Relaxed point defects in Ag2HgGeSe4 (I-42m)

Each is one defect in a periodic cell, named by the atoms that it adds and removes. Nearby atoms may have rearranged, and its site needn't be the most stable one. Unless it was free, the lattice is the bulk crystal's, which may come from another functional.

One Se vacancy (Ag12Ge6Hg6Se23, charge +2), loosely relaxed in r2SCAN+rVV10:
47
Lattice="2.9444 -8.8332 -6.0259 2.9444 8.8332 -6.0259 8.8332 -2.9444 6.0259" pbc="T T T"
Ag 5.862 -2.714 -8.747
Se 7.155 -4.644 -7.633
Se 10.173 -1.313 -7.472
Se 4.669 4.198 -7.399
Se 4.341 -1.263 -7.342
Hg 8.904 -3.373 -6.178
Ge 5.863 -5.911 -6.051
Ge 11.718 -0.083 -6.144
Ge 5.889 5.757 -6.093
Ge 5.433 -0.587 -5.383
Se 7.596 -1.18 -4.862
Se 4.754 -4.316 -4.658
Se 13.129 -1.344 -4.693
Se 7.397 -7.015 -4.612
Se 10.521 1.313 -4.584
Se 7.264 4.533 -4.555
Se 4.555 7.079 -4.597
Se 10.578 -4.548 -4.539
Se 4.57 1.301 -4.354
Ag 6.37 -9.091 -3.658
Ag 2.702 -5.34 -3.636
Ag 6.004 -2.374 -3.199
Ag 11.749 -2.747 -3.036
Ag 2.676 0.124 -2.972
Ag 8.885 -5.643 -2.853
Ag 8.835 0.163 -2.947
Ag 6.081 2.918 -2.93
Ag 8.745 5.984 -2.863
Ag 11.975 2.737 -2.833
Se 10.074 -7.604 -1.626
Se 7.381 -4.027 -1.57
Se 4.147 -1.605 -1.525
Se 10.126 4.159 -1.549
Se 10.127 -1.563 -1.407
Se 7.442 1.505 -1.274
Se 1.41 1.648 -1.326
Hg 11.728 5.649 -0.06
Hg 11.54 -6.118 -0.037
Ge 8.805 -2.93 0.024
Ge 8.886 2.854 0.035
Hg 5.744 -0.194 0.101
Hg 11.695 -0.156 0.146
Hg 6.291 -5.575 0.288
Se 10.101 -4.345 1.442
Se 7.494 -1.623 1.53
Se 10.384 1.732 1.5
Ag 8.985 0.07 2.84

One Se vacancy (Ag12Ge6Hg6Se23, charge -2), loosely relaxed in r2SCAN+rVV10:
47
Lattice="2.9444 -8.8332 -6.0259 2.9444 8.8332 -6.0259 8.8332 -2.9444 6.0259" pbc="T T T"
Ag 5.894 -2.758 -8.826
Se 7.259 -4.62 -7.567
Hg 7.902 2.027 -7.598
Se 10.293 -1.369 -7.343
Se 4.442 -1.317 -7.299
Se 4.561 4.413 -7.327
Ge 5.91 -5.89 -6.05
Ge 6.072 0.136 -6.091
Ge 11.717 0.004 -5.969
Hg 8.568 -3.028 -5.858
Hg 14.639 -3.05 -5.909
Ge 5.918 5.832 -5.929
Se 10.416 1.513 -4.78
Se 7.443 4.522 -4.771
Se 7.465 -7.051 -4.653
Se 4.739 -4.305 -4.721
Se 10.534 -4.429 -4.568
Se 13.175 -1.261 -4.508
Se 4.606 7.264 -4.472
Se 7.175 -1.347 -4.397
Se 4.644 1.367 -4.443
Ag 6.281 -8.801 -3.217
Ag 3.002 -5.459 -3.23
Ag 8.932 0.192 -3.176
Ag 6.169 3.068 -3.097
Ag 2.912 0.105 -3.029
Ag 8.714 5.957 -2.951
Ag 8.915 -5.558 -2.867
Ag 11.855 -2.809 -2.858
Ag 11.805 2.759 -2.923
Ag 6.07 -3.013 -2.707
Se 10.088 -7.63 -1.558
Se 4.177 -1.623 -1.461
Se 10.152 4.269 -1.462
Se 10.014 -1.591 -1.428
Se 7.513 1.571 -1.403
Se 1.54 1.578 -1.35
Se 7.36 -4.518 -1.106
Hg 11.557 -5.966 -0.105
Ge 8.764 -3.042 0.045
Hg 5.872 -0.166 -0.021
Ge 8.831 2.93 0.037
Hg 11.701 -0.292 0.15
Se 10.328 1.717 1.445
Se 10.16 -4.302 1.534
Se 7.534 -1.594 1.534
Ag 9.025 0.068 2.942

One Se vacancy (Ag12Ge6Hg6Se23, charge +1, atomic moments summing to 0.7 μB), loosely relaxed in r2SCAN+rVV10:
47
Lattice="2.9444 -8.8332 -6.0259 2.9444 8.8332 -6.0259 8.8332 -2.9444 6.0259" pbc="T T T"
Ag 5.84 -2.726 -8.753
Se 7.141 -4.641 -7.616
Se 10.174 -1.356 -7.447
Se 4.323 -1.224 -7.426
Se 4.655 4.221 -7.388
Ge 11.706 -0.094 -6.158
Ge 5.839 -5.917 -6.066
Ge 5.889 5.78 -6.1
Hg 8.615 -3.212 -5.979
Hg 2.875 2.744 -5.796
Ge 5.11 -0.845 -5.154
Se 7.504 -1.102 -4.837
Se 4.735 -4.295 -4.713
Se 13.143 -1.323 -4.701
Se 7.367 -7.029 -4.62
Se 10.514 -4.499 -4.628
Se 10.543 1.293 -4.561
Se 4.559 7.081 -4.583
Se 7.27 4.573 -4.547
Se 4.678 1.411 -4.434
Ag 6.392 -9.108 -3.608
Ag 2.685 -5.281 -3.64
Ag 11.732 -2.758 -3.11
Ag 6.1 -2.504 -3.103
Ag 2.831 0.174 -3.083
Ag 8.931 -5.656 -2.918
Ag 8.88 0.093 -2.93
Ag 12.005 2.77 -2.858
Ag 6.104 2.986 -2.884
Ag 8.778 6.006 -2.863
Se 10.058 -7.646 -1.663
Se 10.136 4.162 -1.556
Se 7.444 -4.121 -1.51
Se 4.174 -1.603 -1.514
Se 10.165 -1.585 -1.387
Se 1.463 1.575 -1.365
Se 7.461 1.495 -1.315
Hg 11.573 -6.045 -0.251
Ge 8.841 -2.942 0.044
Ge 8.853 2.876 0.012
Hg 11.728 5.657 -0.041
Hg 5.76 -0.175 0.089
Hg 6.269 -5.609 0.353
Se 10.16 -4.349 1.441
Se 7.52 -1.612 1.52
Se 10.355 1.754 1.472
Ag 9.041 0.056 2.859

One Se vacancy (Ag12Ge6Hg6Se23, charge -1, atomic moments summing to 0.7 μB), relaxed in r2SCAN+rVV10:
47
Lattice="2.9444 -8.8332 -6.0259 2.9444 8.8332 -6.0259 8.8332 -2.9444 6.0259" pbc="T T T"
Ag 5.921 -2.78 -8.876
Se 7.268 -4.606 -7.562
Se 4.499 -1.274 -7.365
Se 10.327 -1.333 -7.361
Hg 7.722 1.83 -7.367
Se 4.546 4.443 -7.347
Ge 5.927 -5.881 -6.046
Ge 11.74 0.04 -5.962
Ge 5.963 0.058 -5.963
Hg 14.645 -3.055 -5.938
Hg 8.663 -3.033 -5.919
Ge 5.928 5.827 -5.932
Se 10.396 1.525 -4.786
Se 7.436 4.481 -4.793
Se 4.734 -4.343 -4.664
Se 7.444 -7.04 -4.614
Se 10.553 -4.43 -4.57
Se 13.203 -1.243 -4.529
Se 4.587 1.366 -4.456
Se 4.622 7.274 -4.497
Se 7.206 -1.357 -4.432
Ag 6.254 -8.782 -3.192
Ag 3.018 -5.498 -3.165
Ag 8.931 0.194 -3.169
Ag 6.152 3.05 -3.104
Ag 2.877 0.102 -2.957
Ag 11.825 2.805 -2.982
Ag 8.685 5.926 -2.969
Ag 8.932 -5.555 -2.874
Ag 11.856 -2.776 -2.911
Ag 6.055 -3.016 -2.716
Se 10.128 -7.582 -1.538
Se 4.197 -1.617 -1.453
Se 10.009 -1.609 -1.451
Se 10.158 4.272 -1.485
Se 7.501 1.569 -1.398
Se 1.532 1.624 -1.349
Se 7.37 -4.509 -1.127
Hg 11.625 -5.967 -0.068
Ge 8.763 -3.037 0.038
Hg 5.88 -0.153 0.014
Ge 8.842 2.935 0.014
Hg 11.672 -0.23 0.077
Se 10.321 1.716 1.439
Se 10.208 -4.285 1.498
Se 7.53 -1.619 1.543
Ag 8.992 0.076 2.92

One Ag vacancy (Ag11Ge6Hg6Se24, charge -1), relaxed in r2SCAN+rVV10:
47
Lattice="2.9444 -8.8332 -6.0259 2.9444 8.8332 -6.0259 8.8332 -2.9444 6.0259" pbc="T T T"
Ag 5.903 -2.791 -9.036
Se 6.924 1.399 -7.609
Se 4.734 4.367 -7.55
Se 7.155 -4.6 -7.515
Se 4.434 -1.398 -7.397
Se 10.366 -1.355 -7.431
Hg 8.652 2.739 -6.135
Ge 5.849 -5.923 -5.995
Hg 8.748 -3.08 -6.027
Ge 5.864 -0.048 -6.045
Ge 11.756 -0.026 -6.008
Ge 5.825 5.834 -6.039
Hg 2.941 -3.184 -5.922
Hg 14.553 -2.96 -5.915
Se 7.299 -7.204 -4.584
Se 10.536 -4.494 -4.566
Se 7.283 -1.304 -4.581
Se 4.582 1.342 -4.575
Se 10.451 1.424 -4.614
Se 7.314 4.621 -4.614
Se 4.615 7.308 -4.583
Se 13.276 -1.072 -4.514
Se 4.458 -4.793 -4.441
Ag 5.867 -2.995 -3.191
Ag 11.993 -2.807 -3.124
Ag 5.982 3.023 -3.08
Ag 8.831 -5.715 -3.003
Ag 2.953 0.056 -3.006
Ag 8.888 0.122 -2.973
Ag 5.888 -8.648 -2.889
Se 10.085 -7.506 -1.498
Se 4.243 -1.685 -1.501
Se 10.148 -1.69 -1.509
Se 10.171 4.244 -1.47
Se 7.371 -4.284 -1.414
Se 1.565 1.551 -1.404
Se 7.419 1.593 -1.399
Hg 11.797 -0.066 -0.134
Ge 8.814 -3.01 -0.011
Hg 5.798 -0.161 0.004
Ge 8.831 2.906 0
Se 10.204 -4.308 1.432
Se 10.266 1.619 1.401
Se 7.59 -1.559 1.451
Ag 9.008 -5.95 3.121
Ag 5.954 -2.828 3.053
Ag 8.94 0.09 3.054

One Hg vacancy (Ag12Ge6Hg5Se24, charge -2), relaxed in r2SCAN+rVV10:
47
Lattice="2.9444 -8.8332 -6.0259 2.9444 8.8332 -6.0259 8.8332 -2.9444 6.0259" pbc="T T T"
Ag 5.993 -2.749 -9.128
Se 7.154 -4.563 -7.548
Se 4.486 -1.382 -7.46
Se 10.364 -1.309 -7.468
Se 7.16 1.289 -7.546
Se 4.551 4.471 -7.462
Ge 5.845 -5.946 -6.075
Hg 8.83 -3.091 -6.087
Ge 5.856 -0.046 -6.042
Ge 11.774 -0.047 -5.978
Hg 8.706 2.782 -5.979
Ge 5.843 5.863 -5.98
Se 13.261 -1.414 -4.84
Se 4.466 7.339 -4.835
Se 7.266 -7.173 -4.573
Se 4.633 -4.508 -4.569
Se 10.519 -4.518 -4.57
Se 7.321 -1.291 -4.63
Se 4.569 1.352 -4.585
Se 7.335 4.619 -4.564
Se 10.509 1.413 -4.547
Ag 5.859 -8.908 -3.16
Ag 2.875 -5.882 -3.149
Ag 11.976 -2.78 -3.101
Ag 5.967 3.007 -3.052
Ag 8.859 -5.756 -3.011
Ag 6.018 -2.862 -3.02
Ag 8.874 0.118 -2.976
Ag 2.889 0.233 -2.898
Ag 8.966 5.91 -2.842
Se 10.098 -7.537 -1.507
Se 4.206 -1.677 -1.519
Se 10.137 -1.685 -1.496
Se 7.43 -4.32 -1.378
Se 7.39 1.55 -1.385
Se 10.251 4.32 -1.26
Se 1.445 1.458 -1.167
Ge 8.843 2.922 -0.054
Hg 11.692 -6.05 0.003
Ge 8.813 -2.986 0.03
Hg 5.747 -0.152 0.019
Hg 11.676 -0.047 -0.015
Se 10.252 -4.243 1.463
Se 7.538 -1.576 1.478
Se 10.178 1.619 1.476
Ag 8.876 -5.753 3.119
Ag 9.028 -0.049 3.123

One Hg vacancy (Ag12Ge6Hg5Se24, charge -1, atomic moments summing to 0.7 μB), relaxed in r2SCAN+rVV10:
47
Lattice="2.9444 -8.8332 -6.0259 2.9444 8.8332 -6.0259 8.8332 -2.9444 6.0259" pbc="T T T"
Ag 5.983 -2.753 -9.122
Se 7.148 -4.573 -7.559
Se 7.168 1.302 -7.552
Se 4.485 -1.375 -7.468
Se 10.379 -1.332 -7.484
Se 4.533 4.481 -7.471
Ge 5.845 -5.945 -6.066
Hg 8.808 -3.096 -6.079
Ge 5.856 -0.048 -6.045
Ge 11.795 -0.045 -6.01
Hg 8.71 2.785 -5.973
Ge 5.846 5.879 -5.994
Se 13.263 -1.412 -4.836
Se 4.466 7.336 -4.824
Se 7.259 -7.175 -4.563
Se 4.623 -4.513 -4.564
Se 10.521 -4.509 -4.577
Se 7.321 -1.288 -4.633
Se 4.573 1.352 -4.586
Se 10.525 1.406 -4.567
Se 7.329 4.622 -4.579
Ag 5.856 -8.914 -3.136
Ag 2.864 -5.881 -3.131
Ag 11.967 -2.774 -3.094
Ag 5.972 3.003 -3.052
Ag 8.855 -5.749 -3.01
Ag 6.01 -2.861 -3.017
Ag 8.88 0.123 -2.987
Ag 2.857 0.249 -2.898
Ag 8.974 5.887 -2.847
Se 10.14 -7.53 -1.537
Se 10.131 -1.681 -1.505
Se 4.212 -1.639 -1.528
Se 7.421 -4.322 -1.385
Se 7.399 1.551 -1.395
Se 10.264 4.33 -1.247
Se 1.428 1.428 -1.126
Hg 11.704 -6.035 0.007
Ge 8.811 -2.987 0.021
Hg 5.76 -0.137 0.036
Hg 11.665 -0.067 -0.001
Ge 8.831 2.916 -0.044
Se 10.24 -4.245 1.465
Se 7.545 -1.581 1.482
Se 10.176 1.621 1.475
Ag 8.861 -5.755 3.127
Ag 9.066 -0.086 3.138

One Ge vacancy (Ag12Ge5Hg6Se24, charge -4), loosely relaxed in r2SCAN+rVV10:
47
Lattice="2.9444 -8.8332 -6.0259 2.9444 8.8332 -6.0259 8.8332 -2.9444 6.0259" pbc="T T T"
Ag 5.843 -2.765 -8.898
Se 7.208 -4.592 -7.482
Se 6.973 1.058 -7.455
Se 10.349 -1.377 -7.406
Se 4.496 4.487 -7.404
Se 4.658 -1.207 -7.289
Hg 8.62 2.634 -6.356
Ge 5.869 -5.9 -6.025
Ge 11.729 -0.052 -6.006
Ge 5.868 5.849 -6.026
Hg 14.591 -3.065 -5.874
Hg 8.549 -2.95 -5.685
Hg 2.984 2.657 -5.697
Se 7.08 -1.191 -4.683
Se 4.754 1.188 -4.683
Se 7.321 -7.204 -4.625
Se 4.579 -4.5 -4.621
Se 10.521 -4.472 -4.603
Se 10.453 1.366 -4.595
Se 7.309 4.57 -4.641
Se 13.153 -1.258 -4.507
Se 4.62 7.254 -4.525
Ag 5.82 2.956 -3.176
Ag 6.066 -2.85 -3.058
Ag 8.772 -0.081 -3.131
Ag 3.026 0.294 -3.074
Ag 8.857 -5.719 -3.016
Ag 5.917 -8.623 -2.942
Ag 3.179 -5.834 -2.869
Ag 11.929 -2.966 -2.874
Se 4.186 -1.639 -1.551
Se 10.087 -7.541 -1.49
Se 7.461 1.611 -1.524
Se 10.149 4.232 -1.483
Se 10.123 -1.591 -1.434
Se 1.521 1.543 -1.357
Se 7.407 -4.321 -1.347
Hg 11.874 -5.86 -0.395
Hg 5.833 -0.105 -0.141
Ge 8.837 -2.97 0.009
Ge 8.792 2.889 -0.016
Se 10.25 -4.223 1.423
Se 7.527 -1.541 1.436
Se 10.263 1.675 1.418
Ag 8.975 -5.879 2.962
Ag 5.882 -2.836 3.034
Ag 8.951 0.082 3.016

One Ge vacancy (Ag12Ge5Hg6Se24, charge -3, atomic moments summing to 0.7 μB), loosely relaxed in r2SCAN+rVV10:
47
Lattice="2.9444 -8.8332 -6.0259 2.9444 8.8332 -6.0259 8.8332 -2.9444 6.0259" pbc="T T T"
Hg 5.803 -0.044 -11.866
Ag 5.785 -2.71 -8.938
Se 7.204 -4.538 -7.511
Se 4.706 4.365 -7.459
Se 10.218 -1.264 -7.446
Se 4.62 -1.246 -7.204
Se 6.955 1.053 -7.068
Hg 8.704 2.78 -6.324
Ge 5.882 -5.887 -6.063
Ge 11.672 -0.068 -5.985
Ge 5.886 5.848 -6.014
Hg 3.061 2.659 -5.809
Hg 8.553 -2.916 -5.743
Se 4.461 -4.544 -4.745
Se 7.278 -7.223 -4.649
Se 10.526 -4.476 -4.625
Se 10.478 1.411 -4.579
Se 7.361 4.629 -4.606
Se 7.114 -1.235 -4.505
Se 13.136 -1.22 -4.476
Se 4.714 1.231 -4.506
Se 4.64 7.262 -4.502
Ag 2.868 0.111 -3.155
Ag 5.87 3.055 -3.158
Ag 8.841 -5.741 -3.074
Ag 5.844 -2.98 -3.13
Ag 8.874 -0.053 -3.094
Ag 5.689 -8.313 -2.888
Ag 3.652 -6.114 -2.895
Ag 11.979 -3.006 -2.901
Ag 11.949 2.855 -2.888
Ag 8.778 6.058 -2.872
Se 9.993 -7.658 -1.594
Se 4.193 -1.623 -1.526
Se 7.499 1.639 -1.522
Se 10.196 4.293 -1.479
Se 7.429 -4.268 -1.439
Se 10.158 -1.634 -1.424
Se 1.553 1.548 -1.404
Hg 11.657 -5.885 -0.698
Hg 5.889 -0.088 -0.161
Ge 8.82 -2.969 0.043
Ge 8.837 2.925 -0.036
Se 10.154 -4.352 1.389
Se 10.293 1.672 1.373
Se 7.502 -1.56 1.459
Ag 8.99 0.069 2.953

One interstitial Se atom (Ag12Ge6Hg6Se25, charge -2), relaxed in r2SCAN+rVV10:
49
Lattice="2.9444 -8.8332 -6.0259 2.9444 8.8332 -6.0259 8.8332 -2.9444 6.0259" pbc="T T T"
Hg 5.864 0.044 -11.905
Ag 6.28 -2.729 -8.92
Ag 8.961 0.141 -8.736
Se 4.526 -1.394 -7.53
Se 10.595 -1.417 -7.533
Se 7.031 1.382 -7.55
Se 4.332 4.473 -7.466
Se 7.319 -4.62 -7.436
Ge 5.804 -0.034 -6.055
Ge 5.704 5.802 -6.054
Ge 5.861 -5.813 -5.954
Hg 8.901 -2.928 -6.016
Hg 8.659 2.764 -5.875
Se 7.461 -1.052 -4.665
Se 4.446 1.315 -4.656
Se 10.538 -4.453 -4.615
Se 4.753 -4.259 -4.556
Se 10.429 1.224 -4.601
Se 6.917 4.415 -4.584
Se 4.787 7.434 -4.587
Se 7.125 -7.157 -4.532
Se 13.245 -1.098 -4.517
Ag 8.889 -5.775 -3.11
Ag 11.926 -2.83 -3.116
Ag 11.664 3.01 -3.055
Ag 8.735 5.501 -3.117
Ag 3.061 -5.464 -3.048
Ag 6.42 -2.725 -3.007
Ag 2.922 0.127 -2.892
Ag 5.755 2.47 -2.718
Se 8.275 2.194 -2.535
Ag 7.871 -0.331 -2.043
Se 4.12 -1.882 -1.654
Se 10.217 -7.585 -1.644
Se 10.007 -1.834 -1.481
Se 1.558 1.709 -1.355
Se 7.426 -4.454 -1.34
Se 10.268 4.417 -1.292
Hg 5.408 -0.046 -0.39
Ge 8.732 2.803 -0.156
Ge 8.883 -8.786 -0.055
Hg 11.717 -6.084 -0.115
Hg 11.397 -0.141 -0.013
Ge 8.847 -3.212 0.138
Se 7.674 0.683 0.558
Se 10.557 1.899 1.402
Se 10.366 -4.454 1.463
Se 7.737 -2.051 1.802
Ag 9.22 0.183 2.813

One interstitial Se atom (Ag12Ge6Hg6Se25, charge -1, atomic moments summing to 0.7 μB), loosely relaxed in r2SCAN+rVV10:
49
Lattice="2.9444 -8.8332 -6.0259 2.9444 8.8332 -6.0259 8.8332 -2.9444 6.0259" pbc="T T T"
Ag 6.28 -2.808 -9.071
Ag 9.029 -0.196 -8.617
Se 10.886 -1.556 -7.552
Se 4.621 -1.401 -7.572
Se 7.193 1.301 -7.565
Se 4.391 4.521 -7.53
Se 7.375 -4.593 -7.44
Hg 9.138 -3.014 -6.179
Ge 5.88 -0.045 -6.074
Ge 5.74 5.843 -6.078
Ge 5.84 -5.689 -5.951
Hg 8.719 2.839 -5.918
Hg 3.004 -8.507 -5.804
Se 7.505 -1.154 -4.728
Se 4.438 1.26 -4.717
Se 4.659 -4.193 -4.556
Se 10.345 1.176 -4.568
Se 6.937 4.437 -4.596
Se 4.798 7.465 -4.61
Se 10.589 -4.529 -4.517
Se 6.933 -7.082 -4.391
Se 13.184 -1.077 -4.385
Ag 8.868 -5.843 -3.097
Ag 9.137 4.832 -3.132
Ag 3.184 -5.57 -2.953
Ag 6.368 -2.718 -3.023
Ag 11.846 -2.815 -2.938
Ag 2.913 0.163 -2.839
Ag 5.698 2.401 -2.798
Ag 7.674 -0.12 -2.324
Se 8.257 2.492 -2.349
Se 4.19 -1.802 -1.617
Se 10.208 -7.541 -1.546
Se 9.924 -1.682 -1.514
Se 7.456 -4.417 -1.378
Se 1.555 1.856 -1.425
Se 10.58 4.303 -1.046
Hg 5.06 0.154 -0.184
Hg 11.695 -5.888 -0.133
Hg 11.514 -0.059 -0.131
Ge 8.88 -8.79 0.008
Ge 8.853 2.813 0.022
Ge 8.783 -3.085 0.095
Se 7.602 0.619 0.228
Se 10.292 -4.294 1.464
Se 10.434 1.683 1.584
Se 7.355 -2.068 1.667
Ag 8.775 -0.058 2.683
Ag 8.715 -5.85 2.842

One interstitial Ag atom (Ag13Ge6Hg6Se24, charge +1), loosely relaxed in r2SCAN+rVV10:
49
Lattice="2.9444 -8.8332 -6.0259 2.9444 8.8332 -6.0259 8.8332 -2.9444 6.0259" pbc="T T T"
Ag 5.913 -2.813 -9.126
Se 7.2 -4.443 -7.488
Se 4.524 -1.362 -7.471
Se 7.098 1.329 -7.511
Se 10.31 -1.222 -7.416
Se 4.444 4.517 -7.431
Hg 2.984 -8.766 -5.999
Ge 5.893 -5.806 -6.047
Hg 8.811 -2.983 -5.969
Ge 5.861 -0.057 -6
Ge 11.779 -0.013 -5.988
Hg 8.779 2.715 -6.019
Ge 5.846 5.782 -5.996
Se 7.288 4.526 -4.593
Se 4.67 7.301 -4.588
Se 7.326 -6.985 -4.514
Se 4.664 -4.468 -4.541
Se 10.61 -4.361 -4.537
Se 13.197 -1.254 -4.541
Se 7.362 -1.182 -4.54
Se 4.474 1.211 -4.525
Se 10.485 1.33 -4.496
Ag 5.601 3.12 -3.279
Ag 5.927 -8.626 -3.065
Ag 6.313 -3.017 -3.1
Ag 2.988 -5.695 -3.008
Ag 9.177 -5.773 -2.936
Ag 11.877 -2.725 -2.875
Ag 8.759 0.252 -2.799
Ag 8.572 5.85 -2.761
Ag 2.989 -0.068 -2.75
Se 4.314 -1.951 -1.588
Se 10.234 -7.671 -1.515
Se 1.616 1.688 -1.458
Se 7.388 1.996 -1.455
Se 10.287 4.389 -1.481
Se 7.538 -4.485 -1.377
Se 10.002 -1.64 -1.418
Hg 11.776 -6.067 -0.11
Hg 5.06 -0.048 -0.075
Hg 11.782 -0.19 -0.047
Ag 7.851 0.003 0.028
Ge 8.92 3.119 -0.015
Ge 8.885 -3.181 0.086
Se 10.409 -4.348 1.448
Se 10.219 1.657 1.367
Se 7.497 -1.959 1.569
Ag 8.877 -0.088 2.756
Ag 8.926 -5.825 2.94

One interstitial Hg atom (Ag12Ge6Hg7Se24, charge +2), loosely relaxed in r2SCAN+rVV10:
49
Lattice="2.9444 -8.8332 -6.0259 2.9444 8.8332 -6.0259 8.8332 -2.9444 6.0259" pbc="T T T"
Ag 5.987 -2.821 -8.905
Ag 8.858 -0.255 -8.798
Se 7.248 -4.618 -7.471
Se 7.202 1.269 -7.518
Se 10.54 -1.485 -7.365
Se 4.486 -1.315 -7.446
Se 4.403 4.377 -7.406
Ge 5.74 -5.765 -6.012
Hg 8.774 -3.002 -5.978
Hg 14.672 -2.943 -5.954
Ge 5.873 -0.04 -6.009
Ge 11.786 0.005 -5.991
Hg 8.721 2.779 -5.979
Ge 5.68 5.751 -5.996
Se 10.603 -4.474 -4.583
Se 4.567 -4.337 -4.554
Se 13.267 -1.17 -4.556
Se 7.315 4.67 -4.611
Se 4.559 7.265 -4.556
Se 7.15 -1.431 -4.547
Se 10.503 1.394 -4.528
Se 4.801 1.505 -4.55
Se 6.903 -7.14 -4.393
Ag 8.772 -5.666 -3.218
Ag 8.963 -0.2 -3.244
Ag 2.942 0.46 -3.178
Ag 11.941 -2.777 -3.053
Ag 3.09 -5.703 -2.945
Ag 6.19 3.046 -2.883
Ag 5.881 -2.859 -2.721
Se 3.858 -1.626 -1.552
Se 9.946 -7.366 -1.499
Se 10.179 -1.676 -1.464
Se 7.849 1.588 -1.48
Se 10.315 4.322 -1.507
Se 1.522 1.665 -1.41
Se 7.482 -4.339 -1.339
Hg 11.706 -5.991 -0.104
Ge 8.97 -3.069 0.025
Hg 5.826 -1.531 -0.005
Ge 9.069 3.037 0.034
Hg 11.662 -0.207 0.125
Hg 5.926 1.506 0.115
Se 10.374 -4.246 1.502
Se 7.841 -1.523 1.503
Se 10.322 1.676 1.517
Ag 9.036 -5.863 2.989
Ag 6.087 -2.807 2.971
Ag 8.917 0.37 3.246

One interstitial Ge atom (Ag12Ge7Hg6Se24, charge +4), loosely relaxed in r2SCAN+rVV10:
49
Lattice="2.9444 -8.8332 -6.0259 2.9444 8.8332 -6.0259 8.8332 -2.9444 6.0259" pbc="T T T"
Ag 6.122 -2.849 -8.78
Se 10.247 -1.138 -7.556
Se 7.1 1.224 -7.554
Se 7.338 -4.725 -7.519
Se 4.341 4.642 -7.524
Se 4.426 -1.451 -7.436
Hg 8.849 -2.978 -6.235
Ge 5.929 -0.223 -6.061
Ge 11.713 0.005 -6.081
Hg 3.759 2.628 -6.133
Ge 5.866 -5.839 -5.997
Hg 14.56 -2.869 -6.046
Hg 8.655 2.641 -6.006
Ge 5.801 5.766 -5.973
Se 4.41 7.177 -4.657
Se 10.529 -4.287 -4.57
Se 7.386 -1.402 -4.635
Se 13.238 -1.087 -4.623
Se 10.485 1.39 -4.58
Se 7.327 4.558 -4.589
Se 4.559 -4.504 -4.55
Se 7.287 -6.985 -4.426
Se 4.639 0.982 -4.43
Ag 5.742 -8.753 -3.314
Ag 5.855 2.937 -3.301
Ag 6.208 -3.089 -3.163
Ag 12.225 -2.878 -3.158
Ag 8.783 0.159 -3.131
Ag 8.998 -5.54 -2.959
Ag 2.987 -5.704 -2.828
Ag 8.634 5.997 -2.843
Ag 3.021 -0.109 -2.662
Se 10.16 4.356 -1.568
Se 10.041 -7.464 -1.545
Se 4.346 -1.978 -1.499
Se 1.632 1.583 -1.382
Se 7.398 -4.404 -1.31
Se 10.096 -1.512 -1.301
Se 7.436 1.546 -1.213
Hg 11.632 -6.106 0.017
Ge 8.82 0.03 0.038
Ge 8.815 3.202 -0.013
Ge 8.837 -3.176 0.055
Hg 4.817 -0.074 0.064
Se 10.159 1.596 1.262
Se 7.571 -1.528 1.371
Se 10.382 -4.214 1.475
Ag 8.821 -5.7 2.807
Ag 8.925 0.102 3.223

One interstitial Ge atom (Ag12Ge7Hg6Se24, charge +2), relaxed in r2SCAN+rVV10:
49
Lattice="2.9444 -8.8332 -6.0259 2.9444 8.8332 -6.0259 8.8332 -2.9444 6.0259" pbc="T T T"
Ag 6.02 -2.638 -9.122
Ag 5.728 2.923 -8.813
Se 7.168 -4.464 -7.573
Se 7.231 1.249 -7.532
Se 4.54 -1.369 -7.428
Se 10.493 -1.427 -7.427
Se 4.339 4.547 -7.43
Ge 5.847 -5.788 -6.124
Hg 8.744 -2.975 -6.07
Ge 5.934 -0.063 -6.013
Hg 2.961 2.677 -5.984
Hg 8.791 2.76 -5.986
Ge 5.762 5.813 -6.042
Hg 3.134 -3.029 -5.887
Ge 11.774 -0.073 -5.94
Se 7.282 -7.273 -4.863
Se 10.49 -4.685 -4.662
Se 7.265 4.601 -4.633
Se 4.738 7.42 -4.598
Se 4.525 -4.738 -4.456
Se 13.17 -1.388 -4.543
Se 7.318 -1.322 -4.533
Se 10.349 1.18 -4.485
Se 4.748 1.373 -4.521
Ag 5.746 -2.846 -3.203
Ag 11.81 -3.034 -3.082
Ag 2.852 0.347 -3.095
Ag 6.203 -8.697 -2.941
Ag 6.023 3.071 -2.945
Ag 8.708 -0.011 -2.723
Ag 8.075 -6.253 -2.564
Se 4.012 -1.617 -1.594
Se 10.319 4.488 -1.649
Se 10.207 -1.726 -1.486
Se 1.461 1.831 -1.543
Se 10.062 -7.375 -1.269
Se 7.276 -4.143 -1.338
Se 7.521 1.754 -1.262
Ge 9.147 3.129 -0.163
Ge 8.982 -3.132 -0.017
Hg 5.913 -1.283 -0.009
Hg 0.1 0.035 -0.02
Ge 6.886 1.642 1.296
Se 10.424 1.766 1.333
Se 10.326 -4.335 1.492
Se 7.908 -1.574 1.498
Ag 8.804 -5.931 2.828
Ag 5.933 -2.726 2.802
Ag 8.869 0.581 3.011
